Relaxed surfaces of NaRhS2 (R-3m)

Miller indices refer to the conventional cell with roughly a = 3.6 Å, c = 18.7 Å. A slab's termination, or an adsorbate's site, needn't be the most stable one. Unless it was free, the lattice is the bulk crystal's, which may come from another functional.

A (10-14) slab (6 Na, 6 Rh and 12 S atoms), relaxed in r2SCAN:
24
Lattice="3.6087 0 0 0 7.5172 0 0 0 28.2347" pbc="T T F"
Na 1.804 2.349 7.517
S 0 4.537 7.472
Rh 1.804 6.047 7.739
S 0 0.124 7.808
S 1.804 6.263 9.991
Rh 0 0.261 10.229
Na 0 4.005 10.174
S 1.804 1.845 10.422
S 0 0.442 12.628
Rh 1.804 2.017 12.818
Na 1.804 5.768 12.828
S 0 3.591 13.012
S 1.804 2.194 15.223
Na 0 0.017 15.406
Rh 0 3.768 15.417
S 1.804 5.343 15.606
S 0 3.939 17.813
Rh 1.804 5.524 18.006
Na 1.804 1.78 18.061
S 0 7.039 18.244
S 1.804 5.661 20.427
Rh 0 7.255 20.496
Na 0 3.436 20.718
S 1.804 1.248 20.762

A (0001) slab (6 Na, 6 Rh and 12 S atoms), relaxed in r2SCAN:
24
Lattice="3.6087 0 0 0 6.2505 0 0 0 33.5897" pbc="T T F"
Na 0 0.003 7.812
S 0 2.107 9.34
S 1.804 5.189 9.357
Rh 1.804 1.05 10.531
Rh 0 4.162 10.536
S 0 0.002 11.742
S 1.804 3.126 11.725
Na 0 2.078 13.668
Na 1.804 5.215 13.665
S 1.804 1.042 15.601
S 0 4.166 15.599
Rh 0 0 16.795
Rh 1.804 3.125 16.795
S 0 2.084 17.991
S 1.804 5.208 17.989
Na 1.804 1.035 19.924
Na 0 4.172 19.921
S 0 6.248 21.848
S 1.804 3.124 21.864
Rh 0 2.088 23.054
Rh 1.804 5.2 23.059
S 1.804 1.061 24.233
S 0 4.143 24.25
Na 0 6.247 25.778

A (10-17) slab (14 Na, 14 Rh and 28 S atoms), relaxed in r2SCAN:
56
Lattice="7.2175 0 0 -1.8044 9.6084 0 0 0 29.0652" pbc="T T F"
Na 5.413 9.24 7.5
S 0.012 7.463 8.201
S 3.596 7.463 8.208
Rh 1.805 5.939 8.58
Rh 5.412 5.943 8.587
S 0.005 4.393 8.716
S 3.603 4.411 8.729
Na 1.836 2.429 9.478
Na 5.38 2.435 9.479
S -0.002 0.328 10.196
S 3.61 0.317 10.224
Rh 0.005 8.336 10.464
Rh 3.603 8.334 10.468
S 1.801 6.822 10.668
S 5.416 6.815 10.671
Na -0.002 4.708 11.462
Na 3.61 4.721 11.473
S 1.807 2.683 12.278
S 5.41 2.682 12.277
Rh 0 1.126 12.492
Rh 3.609 1.112 12.492
S -0.002 9.159 12.723
S 3.61 9.16 12.725
Na 1.806 7.118 13.543
Na 5.411 7.115 13.542
S 0 5.071 14.31
S 3.608 5.066 14.29
Rh 1.805 3.497 14.533
Rh 5.413 3.498 14.532
S 0 1.924 14.756
S 3.609 1.929 14.775
Na 0.002 9.489 15.523
Na 3.607 9.486 15.522
S 1.803 7.443 16.34
S 5.415 7.444 16.342
Rh 0 5.869 16.573
Rh 3.609 5.882 16.573
S 1.807 4.313 16.788
S 5.411 4.312 16.787
Na 0.002 2.287 17.604
Na 3.607 2.274 17.592
S 1.802 0.18 18.395
S 5.416 0.173 18.398
Rh 1.81 8.269 18.597
Rh 5.408 8.268 18.601
S 3.607 6.678 18.842
S 0.002 6.667 18.869
Na 1.837 4.56 19.587
Na 5.381 4.565 19.587
S -0.005 2.602 20.349
S 3.614 2.584 20.337
Rh 1.806 1.052 20.478
Rh 5.413 1.056 20.485
S 1.817 9.14 20.857
S 5.401 9.141 20.864
Na 0 7.363 21.565

A (1 0 -1 10) slab (7 Na, 7 Rh and 14 S atoms), relaxed in r2SCAN:
28
Lattice="3.6087 0 0 0 12.1519 0 0 0 25.451" pbc="T T F"
S 0 2.129 7.491
Rh 1.804 0.685 8.072
Na 0 6.444 8.064
S 0 11.296 8.396
S 1.804 4.834 9.045
Rh 0 3.33 9.563
Na 1.804 9.628 9.572
S 1.804 1.868 9.988
S 0 7.591 10.592
Rh 1.804 6.064 11.105
Na 0 12.106 11.063
S 0 4.582 11.655
S 1.804 10.262 12.265
Na 1.804 2.679 12.725
Rh 0 8.755 12.725
S 1.804 7.248 13.186
S 0 0.776 13.796
Rh 1.804 11.447 14.346
Na 0 5.404 14.388
S 0 9.919 14.859
S 1.804 3.491 15.463
Rh 0 2.028 15.888
Na 1.804 7.882 15.879
S 1.804 0.525 16.406
S 0 6.214 17.055
Rh 1.804 4.673 17.379
Na 0 11.066 17.387
S 0 3.229 17.96
